Relaxed point defects in Sc2Ge2O7 (C2/m)

Each is one defect in a periodic cell, named by the atoms that it adds and removes. Nearby atoms may have rearranged, and its site needn't be the most stable one. Unless it was free, the lattice is the bulk crystal's, which may come from another functional.

One interstitial H atom (Ge12HO42Sc12, charge +1), loosely relaxed in r2SCAN:
67
Lattice="2.1339 0 -9.6075 1.067 -8.6964 -4.8037 -9.8542 -4.3482 0.0274" pbc="T T T"
O -5.352 -11.551 -13.421
O -2.101 -10.131 -13.37
O 0.258 -8.713 -13.173
H 2.262 -8.613 -13.21
Ge -2.308 -8.681 -12.388
O 2.592 -8.672 -12.283
Ge -5.602 -8.697 -11.454
O -3.82 -8.655 -11.529
Ge 0.82 -8.682 -11.491
O -1.212 -8.675 -10.956
O 2.017 -4.375 -10.93
O -5.838 -7.179 -10.58
O 0.849 -7.181 -10.593
O -2.551 -5.811 -10.583
O -5.782 -10.202 -10.547
Sc -4.399 -11.356 -9.552
Sc -1.148 -6.951 -9.56
Sc -4.464 -6.054 -9.588
Sc 2.109 -2.684 -9.61
Sc -1.202 -1.681 -9.612
Sc -7.664 -10.379 -9.528
O -2.981 -10.207 -8.594
O -3.055 -7.181 -8.587
O 0.265 -5.87 -8.559
O -6.405 -5.846 -8.566
O 0.198 -2.841 -8.625
O -6.298 -11.574 -8.525
O -0.982 -8.653 -8.266
O -7.584 -8.674 -8.223
O -4.371 -4.341 -8.183
Ge -3.243 -8.699 -7.703
Ge -6.418 -4.336 -7.659
Ge 0.04 -4.335 -7.697
O -5.012 -8.77 -7.604
O -1.745 -4.41 -7.645
Ge -6.544 -8.679 -6.782
Ge -0.023 -8.686 -6.772
Ge -3.252 -4.347 -6.781
O -2.637 -8.698 -6.045
O -5.959 -4.318 -5.971
O 0.613 -4.3 -6.026
O -6.855 -10.114 -5.794
O -6.781 -7.252 -5.777
O -3.537 -5.778 -5.785
O -3.47 -2.909 -5.787
O -0.244 -7.273 -5.738
O -0.19 -1.449 -5.731
Sc -5.563 -11.361 -4.788
Sc -2.245 -7.057 -4.802
Sc -5.473 -5.979 -4.77
Sc 1.051 -5.936 -4.807
Sc -2.165 -1.67 -4.76
Sc -8.726 -7.039 -4.725
O -4.169 -7.243 -3.771
O -0.931 -5.78 -3.798
O -0.862 -2.904 -3.764
O -7.321 -5.847 -3.745
O -8.337 -8.697 -3.509
O -5.085 -4.333 -3.497
Ge -7.65 -4.372 -2.83
Ge -1.127 -4.351 -2.784
O 0.462 -0.114 -2.749
Ge -4.404 -4.324 -1.878
O -2.654 -4.239 -1.941
O -6.958 -4.36 -1.211
O -4.755 -2.853 -0.965
O -1.348 -1.413 -0.963

One interstitial H atom (Ge12HO42Sc12, charge -1), loosely relaxed in r2SCAN:
67
Lattice="2.1339 0 -9.6075 1.067 -8.6964 -4.8037 -9.8542 -4.3482 0.0274" pbc="T T T"
O -5.318 -11.594 -13.425
O -1.948 -10.201 -13.416
O 0.167 -8.715 -13.144
Ge -2.218 -8.714 -12.497
O -3.95 -8.822 -12.254
Ge -5.567 -8.71 -11.573
Ge 1.124 -8.744 -11.641
O -1.497 -8.662 -10.882
O 2.014 -4.351 -10.915
O -5.707 -7.167 -10.718
O -5.702 -10.175 -10.575
O 0.98 -7.29 -10.645
O -2.484 -5.897 -10.628
Sc -1.102 -1.694 -9.689
Sc -4.361 -11.402 -9.564
Sc -7.603 -10.355 -9.561
Sc -7.629 -7.009 -9.584
Sc -1.041 -7.03 -9.61
Sc -4.319 -6.104 -9.568
H -4.681 -8.405 -8.847
O 0.313 -2.89 -8.661
O -6.204 -5.931 -8.568
O 0.338 -5.797 -8.648
O -6.311 -11.599 -8.533
O -2.998 -10.179 -8.548
O -0.561 -8.696 -8.458
O -2.794 -7.062 -8.421
O -7.202 -8.685 -8.282
O -4.276 -4.335 -8.265
Ge -3.507 -8.613 -7.771
Ge -6.47 -4.402 -7.701
Ge -0.005 -4.338 -7.713
O -1.744 -4.269 -7.58
O 1.633 -0.278 -7.547
O -8.247 -12.85 -6.793
Ge -3.295 -4.336 -6.783
Ge -0.202 -8.67 -6.727
Ge -6.521 -8.67 -6.649
O -4.764 -8.653 -6.451
O -2.269 -8.743 -6.287
O 0.669 -4.357 -6.091
O -5.862 -4.348 -6.036
O -0.279 -1.485 -5.853
O -6.906 -10.167 -5.782
O -6.946 -7.202 -5.752
O -0.37 -7.138 -5.832
O -3.546 -5.767 -5.791
O -3.533 -2.886 -5.809
Sc -2.248 -7.08 -4.863
Sc -5.498 -11.349 -4.799
Sc -5.525 -6.007 -4.784
Sc 1.041 -6.042 -4.843
Sc 1.019 -2.708 -4.806
Sc -2.208 -1.616 -4.798
O -4.15 -7.22 -3.814
O -0.959 -5.835 -3.792
O -7.529 -5.749 -3.787
O -0.935 -2.93 -3.822
O -5.044 -4.382 -3.551
O -8.572 -8.734 -3.519
Ge -1.098 -4.375 -2.808
Ge -7.757 -4.338 -2.74
O -2.652 -4.334 -1.998
Ge -4.417 -4.378 -1.902
O -6.728 -4.383 -1.288
O -4.66 -2.89 -0.982
O -1.283 -1.494 -1.007

One interstitial H atom (Ge12HO42Sc12, atomic moments summing to 0.6 μB), loosely relaxed in r2SCAN:
67
Lattice="2.1339 0 -9.6075 1.067 -8.6964 -4.8037 -9.8542 -4.3482 0.0274" pbc="T T T"
O -5.31 -11.57 -13.415
O -1.92 -10.214 -13.397
O 0.159 -8.71 -13.111
Ge -2.2 -8.719 -12.494
O -3.946 -8.842 -12.345
Ge -5.532 -8.731 -11.602
Ge 1.125 -8.729 -11.621
O -1.524 -8.66 -10.862
O 2.028 -4.334 -10.915
O -5.694 -10.191 -10.604
O 0.925 -7.277 -10.633
O -5.633 -7.243 -10.642
O -2.458 -5.834 -10.573
Sc -4.381 -11.433 -9.584
Sc -7.619 -10.351 -9.591
Sc -7.634 -7.013 -9.582
Sc -1.053 -7.029 -9.621
Sc -4.345 -6.006 -9.602
Sc -1.083 -1.717 -9.623
H -4.878 -8.556 -9.048
O -6.317 -11.596 -8.571
O -3.073 -10.148 -8.573
O -6.224 -5.892 -8.602
O 0.343 -5.825 -8.638
O 0.319 -2.9 -8.628
O -3.001 -7.201 -8.527
O -0.663 -8.679 -8.393
O -7.218 -8.689 -8.312
O -4.275 -4.308 -8.25
Ge -6.471 -4.382 -7.699
Ge -0.003 -4.366 -7.707
Ge -3.356 -8.681 -7.616
O -1.747 -4.374 -7.595
O 1.633 -0.228 -7.526
O -8.212 -12.888 -6.81
Ge -3.288 -4.343 -6.771
Ge -6.587 -8.669 -6.668
Ge -0.133 -8.67 -6.705
O -4.818 -8.631 -6.629
O -2.279 -8.738 -6.179
O 0.709 -4.352 -6.101
O -5.853 -4.364 -6.037
O -6.896 -10.163 -5.786
O -6.93 -7.196 -5.759
O -0.352 -7.149 -5.815
O -3.533 -5.792 -5.8
O -3.504 -2.901 -5.781
O -0.282 -1.46 -5.823
Sc -5.492 -11.325 -4.784
Sc -2.223 -7.046 -4.799
Sc -5.508 -6.017 -4.779
Sc 1.05 -6.031 -4.828
Sc 1.034 -2.692 -4.804
Sc -2.195 -1.61 -4.803
O -4.135 -7.224 -3.812
O -7.503 -5.766 -3.768
O -0.935 -5.81 -3.778
O -0.918 -2.897 -3.817
O -8.578 -8.71 -3.518
O -5.043 -4.383 -3.54
Ge -7.723 -4.326 -2.766
Ge -1.075 -4.341 -2.807
O -2.633 -4.299 -2.007
Ge -4.391 -4.342 -1.898
O -6.719 -4.337 -1.298
O -4.647 -2.84 -1
O -1.288 -1.49 -0.992

One interstitial He atom (Ge10HeO35Sc10), relaxed in r2SCAN with the lattice free:
56
Lattice="0 8.7237 0 -7.6351 0 4.8238 -6.4898 -13.0855 14.4174" pbc="T T T"
Ge -2.178 4.383 1.938
Ge -2.174 0.021 2.875
O -4.711 0.022 3.518
O -2.434 -1.429 3.827
O -2.434 1.469 3.826
O -5.723 2.929 3.811
O -5.68 5.837 3.837
Sc -4.357 -1.617 4.814
Sc -4.382 1.688 4.795
Sc -7.63 2.744 4.823
Sc -7.605 6.05 4.842
O -3.109 3.012 5.702
O -3.054 -2.864 5.812
O -6.264 -1.433 5.825
O -6.307 1.475 5.8
O -4.052 0.051 6.109
O -7.276 4.384 6.119
Ge -3.246 -4.322 6.76
Ge -6.5 0.027 6.767
O -8.14 -0.012 7.297
O -4.831 -4.378 7.453
Ge -6.537 -4.348 7.71
O -5.673 0.031 8.319
O -9.013 4.393 8.324
O -6.796 -2.886 8.639
O -6.805 2.913 8.648
Sc -5.421 -7.044 9.615
Sc -8.721 -2.675 9.642
Sc -5.421 -1.664 9.615
Sc -8.729 2.731 9.606
O -7.419 -7.293 10.583
O -7.327 -1.471 10.599
O -5.169 -8.692 10.912
O -8.482 -4.352 10.936
Ge -7.589 -0.023 11.552
O -6.011 -4.378 11.778
He -9.238 -6.617 12.027
O -9.238 -0.284 12.027
Ge -7.596 -4.322 12.471
Ge -10.888 -0.023 12.502
O -6.789 -8.673 13.122
O -9.995 -4.352 13.118
O -7.788 -2.864 13.419
O -11.058 -7.293 13.471
O -7.733 -5.712 13.529
O -11.15 -1.471 13.456
Sc -9.748 -5.992 14.448
Sc -9.756 -2.675 14.412
O -8.408 -10.153 15.403
O -8.408 -7.255 15.405
O -11.672 -5.811 15.406
O -11.681 -2.886 15.415
O -9.464 -4.33 15.73
Ge -11.939 -4.348 16.344
O -10.337 -8.736 16.757
Ge -11.976 -8.697 17.287

One O vacancy (Ge12O41Sc12, charge +2), loosely relaxed in r2SCAN:
65
Lattice="2.1339 0 -9.6075 1.067 -8.6964 -4.8037 -9.8542 -4.3482 0.0274" pbc="T T T"
O -5.403 -11.585 -13.414
O -2.118 -10.118 -13.371
O 0.478 -8.718 -13.202
Ge -2.415 -8.671 -12.414
Ge -5.679 -8.686 -11.463
Ge 0.537 -8.697 -11.467
O -3.881 -8.534 -11.506
O -1.274 -8.682 -10.987
O 2.031 -4.376 -10.957
O -5.773 -10.2 -10.561
O -5.89 -7.156 -10.587
O 0.896 -7.211 -10.648
O -2.528 -5.837 -10.608
Sc -4.427 -6.115 -9.68
Sc -4.419 -11.365 -9.556
Sc -7.649 -10.394 -9.551
Sc 2.063 -2.652 -9.639
Sc -1.168 -1.679 -9.638
Sc -1.161 -6.928 -9.512
O -2.989 -10.203 -8.607
O -3.061 -7.206 -8.586
O 0.302 -5.886 -8.607
O 0.185 -2.843 -8.63
O -6.299 -11.583 -8.535
O -6.483 -5.834 -8.544
O -0.888 -8.669 -8.34
O -7.616 -8.669 -8.234
O -4.316 -4.361 -8.205
Ge -3.299 -8.715 -7.697
O -1.708 -4.512 -7.687
Ge 0.09 -4.358 -7.729
Ge -6.127 -4.347 -7.726
O -5.053 -8.802 -7.619
O 1.598 -8.676 -7.211
Ge -6.581 -8.688 -6.787
Ge -0.072 -8.671 -6.765
Ge -3.174 -4.374 -6.78
O -2.632 -8.702 -6.068
O -6.067 -4.326 -5.991
O 0.619 -4.322 -6.046
O -6.866 -10.13 -5.801
O -6.785 -7.266 -5.772
O -0.351 -7.204 -5.827
O -3.562 -5.784 -5.798
O -3.468 -2.927 -5.821
O -0.188 -1.459 -5.778
Sc -5.536 -11.335 -4.855
Sc -8.729 -7.07 -4.752
Sc -2.231 -7.057 -4.814
Sc -5.493 -5.987 -4.77
Sc 1.006 -5.974 -4.833
Sc -2.186 -1.709 -4.729
O -4.163 -7.261 -3.788
O -7.377 -5.836 -3.756
O -0.94 -5.776 -3.811
O -0.857 -2.912 -3.781
O -8.343 -8.721 -3.539
O -5.084 -4.343 -3.519
Ge -7.652 -4.369 -2.819
Ge -1.141 -4.355 -2.795
O -2.667 -4.239 -1.959
Ge -4.422 -4.328 -1.888
O -6.837 -4.375 -1.244
O -4.734 -2.84 -0.978
O -1.415 -1.459 -1.049

One O vacancy (Ge12O41Sc12), loosely relaxed in r2SCAN:
65
Lattice="2.1339 0 -9.6075 1.067 -8.6964 -4.8037 -9.8542 -4.3482 0.0274" pbc="T T T"
O -1.958 -10.165 -13.391
O -5.463 -11.641 -13.334
O 0.413 -8.694 -13.144
Ge -2.303 -8.7 -12.468
O -4.03 -8.771 -12.268
Ge 1.415 -8.695 -11.66
Ge -5.622 -8.69 -11.522
O -1.542 -8.697 -10.887
O 1.924 -4.338 -10.916
O 0.942 -7.292 -10.652
O -5.785 -10.162 -10.562
O -2.542 -5.832 -10.588
O -5.747 -7.235 -10.525
Sc -1.136 -7.062 -9.671
Sc -4.45 -11.398 -9.589
Sc -7.713 -10.358 -9.573
Sc 2.125 -2.688 -9.615
Sc -1.138 -1.648 -9.599
Sc -4.452 -5.984 -9.517
O 0.158 -5.811 -8.663
O -6.361 -11.568 -8.564
O -3.078 -10.159 -8.619
O -3.045 -7.214 -8.6
O 0.197 -2.885 -8.626
O -6.529 -5.754 -8.535
O -0.854 -8.707 -8.365
O -7.511 -8.708 -8.273
O -4.045 -4.349 -8.301
Ge -3.332 -8.691 -7.669
Ge 0.033 -4.357 -7.666
Ge -7.004 -4.351 -7.528
O -5.035 -8.607 -7.311
O -1.557 -4.274 -6.918
Ge -0.081 -8.701 -6.773
Ge -6.678 -8.7 -6.698
Ge -3.285 -4.346 -6.719
O -2.515 -8.699 -6.097
O 0.918 -4.361 -6.121
O -6.001 -4.352 -6.044
O -0.125 -1.406 -5.854
O -6.853 -7.215 -5.753
O -0.298 -7.22 -5.831
O -3.6 -5.798 -5.772
O -3.63 -2.881 -5.797
O -6.808 -10.164 -5.709
Sc -2.215 -1.641 -4.869
Sc -8.779 -7.027 -4.765
Sc -2.212 -7.048 -4.793
Sc -5.51 -5.998 -4.788
Sc 1.058 -6.019 -4.815
Sc -5.507 -11.405 -4.712
O -0.914 -2.882 -3.871
O -4.121 -7.248 -3.809
O -0.868 -5.831 -3.827
O -7.424 -5.825 -3.749
O -8.639 -8.685 -3.46
O -5.206 -4.347 -3.484
Ge -1.044 -4.346 -2.883
Ge -7.641 -4.345 -2.807
O 0.533 0.001 -2.401
O -2.687 -4.437 -2.269
Ge -4.39 -4.355 -1.911
O -6.867 -4.34 -1.216
O -4.643 -2.887 -0.961
O -1.36 -1.478 -1.016

One O vacancy (Ge12O41Sc12, charge -2), loosely relaxed in r2SCAN:
65
Lattice="2.1339 0 -9.6075 1.067 -8.6964 -4.8037 -9.8542 -4.3482 0.0274" pbc="T T T"
O -5.335 -11.701 -13.396
O -1.994 -10.27 -13.416
O -0.118 -8.701 -13.055
Ge -2.106 -8.724 -12.532
O -3.913 -8.826 -12.449
Ge 1.262 -8.53 -11.688
Ge -5.446 -8.735 -11.633
O 1.726 -4.34 -10.858
O -1.683 -8.681 -10.815
O -5.691 -7.283 -10.667
O -5.767 -10.148 -10.617
O -2.439 -5.789 -10.607
O 0.665 -7.165 -10.515
Sc -4.431 -11.376 -9.61
Sc -7.628 -7.06 -9.595
Sc -1.172 -7.058 -9.595
Sc -4.416 -5.985 -9.598
Sc 2.04 -5.983 -9.597
Sc -1.157 -1.668 -9.582
O -6.416 -11.591 -8.673
O -6.253 -5.878 -8.679
O -3.161 -10.152 -8.565
O -3.148 -7.254 -8.584
O 0.179 -2.895 -8.575
O 0.103 -5.761 -8.525
O -3.907 -4.363 -8.377
O -7.314 -8.704 -8.334
O -0.868 -8.713 -8.315
Ge -3.371 -8.699 -7.6
Ge -0.142 -4.309 -7.56
Ge -6.851 -4.513 -7.505
O 1.6 -8.692 -7.206
O -4.942 -8.689 -6.839
Ge -6.703 -8.7 -6.673
Ge -0.083 -8.708 -6.731
Ge -3.483 -4.319 -6.659
O -1.676 -4.217 -6.745
O -2.395 -8.703 -6.111
O -5.47 -4.342 -6.137
O 0.916 -4.34 -6.127
O -6.886 -10.213 -5.773
O -6.885 -7.183 -5.785
O -0.272 -7.236 -5.771
O -3.543 -5.882 -5.804
O -3.594 -2.773 -5.776
O -0.254 -1.342 -5.796
Sc -2.172 -1.619 -4.861
Sc -2.23 -7.029 -4.777
Sc -5.492 -6.014 -4.807
Sc 1.019 -2.617 -4.845
Sc -5.55 -11.424 -4.723
Sc -8.742 -10.427 -4.74
O -4.179 -7.161 -3.78
O -0.838 -5.86 -3.799
O -7.451 -5.806 -3.813
O -0.836 -2.829 -3.811
O -8.639 -8.703 -3.458
O -5.327 -4.341 -3.474
Ge -7.639 -4.335 -2.853
Ge -1.019 -4.343 -2.911
O -2.78 -4.35 -2.744
Ge -4.352 -4.344 -1.985
O -6.853 -4.33 -1.27
O -4.562 -2.89 -1.019
O -1.306 -1.452 -0.912

One O vacancy (Ge12O41Sc12, charge -1, atomic moments summing to 0.9 μB), loosely relaxed in r2SCAN:
65
Lattice="2.1339 0 -9.6075 1.067 -8.6964 -4.8037 -9.8542 -4.3482 0.0274" pbc="T T T"
O -5.299 -11.636 -13.42
O -1.918 -10.224 -13.42
O 0.149 -8.68 -13.046
Ge -2.174 -8.73 -12.506
O -3.943 -8.891 -12.394
Ge -5.485 -8.737 -11.601
Ge 1.287 -8.644 -11.573
O 1.724 -4.337 -10.856
O -1.646 -8.702 -10.831
O -5.824 -10.17 -10.62
O -5.69 -7.293 -10.61
O 0.731 -7.213 -10.551
O -2.486 -5.819 -10.608
Sc -4.491 -11.399 -9.608
Sc -7.652 -7.059 -9.591
Sc -1.166 -7.069 -9.619
Sc -4.421 -5.977 -9.57
Sc 2.064 -5.986 -9.597
Sc -1.097 -1.647 -9.58
O -6.421 -11.588 -8.637
O -3.214 -10.133 -8.569
O -3.102 -7.227 -8.58
O -6.318 -5.833 -8.637
O 0.102 -5.753 -8.579
O 0.236 -2.876 -8.568
O -3.942 -4.344 -8.358
O -7.311 -8.709 -8.332
O -0.873 -8.728 -8.33
Ge -3.36 -8.672 -7.596
Ge -6.875 -4.403 -7.615
Ge -0.102 -4.309 -7.587
O -4.928 -8.481 -6.844
O -1.645 -4.155 -6.794
Ge -6.678 -8.654 -6.684
Ge -0.085 -8.699 -6.743
Ge -3.414 -4.316 -6.682
O -2.391 -8.69 -6.1
O -5.737 -4.366 -6.142
O 0.906 -4.359 -6.125
O -6.814 -10.159 -5.769
O -0.266 -7.215 -5.799
O -6.954 -7.141 -5.804
O -3.563 -5.813 -5.762
O -3.67 -2.822 -5.768
O -0.289 -1.41 -5.768
Sc -8.731 -10.389 -4.786
Sc -2.205 -7.024 -4.753
Sc -5.517 -6.022 -4.827
Sc 1.009 -2.657 -4.794
Sc -2.227 -1.65 -4.839
Sc -5.494 -11.395 -4.742
O -4.159 -7.233 -3.819
O -0.768 -5.905 -3.777
O -7.457 -5.83 -3.782
O -0.908 -2.887 -3.812
O -8.627 -8.687 -3.456
O -5.329 -4.355 -3.482
Ge -1.044 -4.393 -2.896
Ge -7.638 -4.346 -2.837
O -2.794 -4.566 -2.734
O -9.321 -4.349 -2.37
Ge -4.363 -4.374 -1.984
O -6.846 -4.318 -1.252
O -4.508 -2.912 -1.011
O -1.302 -1.458 -0.943

One O vacancy (Ge12O41Sc12, charge +1, atomic moments summing to 0.7 μB), loosely relaxed in r2SCAN:
65
Lattice="2.1339 0 -9.6075 1.067 -8.6964 -4.8037 -9.8542 -4.3482 0.0274" pbc="T T T"
O -5.416 -11.583 -13.412
O -2.111 -10.132 -13.377
O 0.329 -8.718 -13.139
Ge -2.34 -8.682 -12.389
O -3.924 -8.523 -11.692
Ge 1.283 -8.723 -11.624
Ge -5.678 -8.691 -11.496
O 2.006 -4.362 -10.969
O -1.385 -8.697 -10.904
O -5.771 -10.188 -10.557
O 0.936 -7.272 -10.644
O -5.867 -7.175 -10.582
O -2.512 -5.849 -10.603
Sc -1.096 -7.044 -9.654
Sc -4.404 -6.123 -9.657
Sc -7.672 -10.382 -9.57
Sc 2.068 -2.666 -9.65
Sc -1.188 -1.665 -9.59
Sc -4.413 -11.362 -9.548
O 0.257 -5.87 -8.655
O -2.988 -10.182 -8.617
O -3.003 -7.215 -8.602
O 0.204 -2.845 -8.638
O -6.333 -11.58 -8.533
O -6.481 -5.852 -8.548
O -0.788 -8.692 -8.346
O -7.611 -8.68 -8.239
O -4.356 -4.371 -8.191
Ge -3.296 -8.705 -7.699
Ge -6.204 -4.355 -7.713
O -1.743 -4.366 -7.656
Ge 0.049 -4.365 -7.749
O -5.055 -8.704 -7.625
O -8.195 -12.869 -6.865
Ge -6.585 -8.681 -6.785
Ge -3.222 -4.369 -6.761
Ge -0.072 -8.664 -6.741
O -2.647 -8.712 -6.064
O 0.616 -4.356 -6.076
O -6.065 -4.332 -5.978
O -6.835 -10.122 -5.789
O -6.816 -7.26 -5.767
O -0.415 -7.2 -5.815
O -3.588 -5.793 -5.793
O -3.523 -2.923 -5.806
O -0.167 -1.453 -5.815
Sc 0.989 -5.997 -4.859
Sc -5.527 -11.347 -4.828
Sc -8.773 -7.082 -4.778
Sc -2.268 -7.073 -4.771
Sc -2.16 -1.63 -4.843
Sc -5.527 -5.996 -4.741
O -4.186 -7.258 -3.795
O -7.471 -5.804 -3.751
O -0.947 -5.782 -3.814
O -0.869 -2.896 -3.816
O -8.426 -8.741 -3.548
O -5.114 -4.347 -3.514
Ge -7.686 -4.346 -2.783
Ge -1.144 -4.336 -2.828
O -2.685 -4.273 -2.015
Ge -4.438 -4.336 -1.882
O -6.772 -4.387 -1.256
O -4.722 -2.839 -0.975
O -1.414 -1.452 -1.028

One O vacancy (Ge12O41Sc12, charge +2), relaxed in HSE06:
65
Lattice="2.1339 0 -9.6075 1.067 -8.6964 -4.8037 -9.8542 -4.3482 0.0274" pbc="T T T"
O -5.385 -11.589 -13.425
O -2.121 -10.119 -13.389
O 0.452 -8.72 -13.189
Ge -2.421 -8.676 -12.444
O -3.885 -8.538 -11.55
Ge -5.676 -8.692 -11.469
Ge 0.516 -8.7 -11.456
O -1.292 -8.687 -11.001
O 2.024 -4.375 -10.96
O -5.875 -7.172 -10.581
O 0.885 -7.222 -10.637
O -2.519 -5.826 -10.593
O -5.772 -10.186 -10.543
Sc -4.425 -6.115 -9.693
Sc -4.427 -11.368 -9.553
Sc -7.663 -10.392 -9.558
Sc 2.076 -2.653 -9.633
Sc -1.16 -1.676 -9.641
Sc -1.163 -6.929 -9.499
O -3.005 -10.189 -8.613
O -3.069 -7.218 -8.6
O 0.286 -5.869 -8.614
O -6.472 -5.823 -8.555
O 0.184 -2.858 -8.649
O -6.312 -11.59 -8.549
O -0.884 -8.669 -8.331
O -7.611 -8.669 -8.231
O -4.297 -4.356 -8.192
Ge -3.312 -8.711 -7.694
Ge 0.087 -4.352 -7.724
Ge -6.104 -4.344 -7.736
O -5.057 -8.793 -7.586
O -1.704 -4.507 -7.643
O 1.598 -8.677 -7.211
Ge -6.59 -8.68 -6.778
Ge -0.064 -8.674 -6.759
Ge -3.168 -4.368 -6.749
O -2.631 -8.702 -6.073
O -6.041 -4.324 -6.003
O 0.633 -4.325 -6.048
O -6.858 -10.124 -5.8
O -6.792 -7.262 -5.765
O -0.34 -7.216 -5.815
O -3.554 -5.78 -5.782
O -3.466 -2.925 -5.804
O -0.205 -1.456 -5.767
Sc -5.531 -11.331 -4.875
Sc -8.738 -7.065 -4.755
Sc -2.225 -7.062 -4.813
Sc -5.499 -5.981 -4.771
Sc 1.015 -5.979 -4.83
Sc -2.192 -1.712 -4.709
O -4.17 -7.264 -3.803
O -7.387 -5.826 -3.768
O -0.933 -5.78 -3.818
O -0.864 -2.919 -3.783
O -8.357 -8.719 -3.537
O -5.087 -4.343 -3.513
Ge -7.659 -4.366 -2.825
Ge -1.133 -4.363 -2.805
O -2.663 -4.247 -1.992
Ge -4.409 -4.332 -1.891
O -6.84 -4.375 -1.252
O -4.718 -2.854 -0.972
O -1.403 -1.453 -1.036

One O vacancy (Ge12O41Sc12, charge +1, atomic moments summing to 0.7 μB), loosely relaxed in HSE06:
65
Lattice="2.1339 0 -9.6075 1.067 -8.6964 -4.8037 -9.8542 -4.3482 0.0274" pbc="T T T"
O -5.394 -11.587 -13.422
O -2.114 -10.128 -13.385
O 0.316 -8.721 -13.141
Ge -2.339 -8.683 -12.398
O -3.928 -8.517 -11.729
Ge 1.242 -8.726 -11.61
Ge -5.672 -8.692 -11.498
O 1.996 -4.359 -10.97
O -1.399 -8.699 -10.904
O 0.922 -7.274 -10.632
O -5.858 -7.185 -10.576
O -2.507 -5.838 -10.594
O -5.768 -10.17 -10.54
Sc -4.399 -6.122 -9.678
Sc -4.421 -11.367 -9.551
Sc -7.681 -10.38 -9.575
Sc -1.106 -7.048 -9.641
Sc 2.077 -2.664 -9.639
Sc -1.179 -1.661 -9.597
O 0.245 -5.858 -8.664
O 0.196 -2.864 -8.656
O -3.012 -10.173 -8.619
O -3.026 -7.231 -8.618
O -6.472 -5.839 -8.557
O -6.34 -11.586 -8.547
O -0.79 -8.691 -8.337
O -7.603 -8.681 -8.238
O -4.331 -4.367 -8.183
Ge -3.312 -8.703 -7.693
Ge -6.161 -4.353 -7.727
Ge 0.046 -4.366 -7.744
O -5.06 -8.701 -7.578
O -1.737 -4.372 -7.608
O -8.196 -12.878 -6.897
Ge -6.6 -8.674 -6.775
Ge -0.064 -8.667 -6.736
Ge -3.215 -4.363 -6.732
O -2.638 -8.711 -6.071
O 0.633 -4.362 -6.077
O -6.034 -4.333 -5.995
O -6.832 -10.117 -5.788
O -6.823 -7.258 -5.758
O -0.397 -7.21 -5.802
O -3.579 -5.788 -5.778
O -3.523 -2.919 -5.794
O -0.187 -1.458 -5.804
Sc -5.519 -11.334 -4.849
Sc -8.782 -7.08 -4.777
Sc -2.259 -7.075 -4.774
Sc 0.997 -5.999 -4.847
Sc -2.174 -1.628 -4.824
Sc -5.528 -5.994 -4.745
O -4.187 -7.263 -3.805
O -7.475 -5.8 -3.763
O -0.942 -5.785 -3.818
O -0.881 -2.904 -3.823
O -8.435 -8.736 -3.542
O -5.115 -4.347 -3.512
Ge -7.686 -4.346 -2.796
Ge -1.139 -4.342 -2.836
O -2.687 -4.278 -2.052
Ge -4.431 -4.338 -1.886
O -6.775 -4.382 -1.267
O -4.709 -2.853 -0.966
O -1.4 -1.446 -1.016

One O vacancy (Ge12O41Sc12), loosely relaxed in HSE06:
65
Lattice="2.1339 0 -9.6075 1.067 -8.6964 -4.8037 -9.8542 -4.3482 0.0274" pbc="T T T"
O -1.962 -10.158 -13.397
O -5.474 -11.65 -13.333
O 0.415 -8.692 -13.142
Ge -2.304 -8.7 -12.469
O -4.025 -8.769 -12.252
Ge 1.43 -8.694 -11.667
Ge -5.614 -8.686 -11.517
O -1.533 -8.696 -10.893
O 1.918 -4.335 -10.917
O 0.951 -7.299 -10.655
O -5.778 -10.148 -10.551
O -2.534 -5.822 -10.579
O -5.748 -7.238 -10.518
Sc -1.139 -7.064 -9.666
Sc -4.451 -11.4 -9.589
Sc -7.709 -10.361 -9.577
Sc 2.121 -2.685 -9.611
Sc -1.137 -1.646 -9.599
Sc -4.448 -5.982 -9.522
O 0.16 -5.808 -8.67
O -6.364 -11.578 -8.572
O -3.083 -10.154 -8.626
O -3.053 -7.224 -8.609
O 0.191 -2.898 -8.637
O -6.539 -5.748 -8.533
O -0.852 -8.705 -8.358
O -7.506 -8.711 -8.272
O -4.054 -4.35 -8.295
Ge -3.336 -8.694 -7.673
Ge 0.025 -4.36 -7.671
Ge -7.018 -4.352 -7.522
O -5.034 -8.612 -7.304
O 1.6 -8.696 -7.205
O -1.562 -4.276 -6.933
Ge -0.075 -8.698 -6.768
Ge -6.674 -8.706 -6.696
Ge -3.284 -4.346 -6.719
O -2.519 -8.698 -6.101
O 0.909 -4.364 -6.125
O -6.003 -4.354 -6.046
O -0.114 -1.396 -5.855
O -0.294 -7.226 -5.823
O -3.6 -5.79 -5.765
O -3.626 -2.888 -5.791
O -6.809 -10.16 -5.7
O -6.851 -7.23 -5.744
Sc -2.216 -1.637 -4.863
Sc -8.777 -7.025 -4.77
Sc -2.209 -7.047 -4.793
Sc -5.513 -5.999 -4.788
Sc 1.055 -6.021 -4.81
Sc -5.505 -11.409 -4.717
O -0.912 -2.885 -3.88
O -4.122 -7.256 -3.815
O -7.428 -5.82 -3.758
O -0.871 -5.815 -3.836
O -8.63 -8.682 -3.456
O -5.203 -4.348 -3.479
Ge -1.048 -4.34 -2.885
Ge -7.647 -4.347 -2.812
O -2.688 -4.433 -2.276
Ge -4.386 -4.353 -1.907
O -6.869 -4.341 -1.223
O -4.639 -2.892 -0.955
O -1.358 -1.467 -1.008
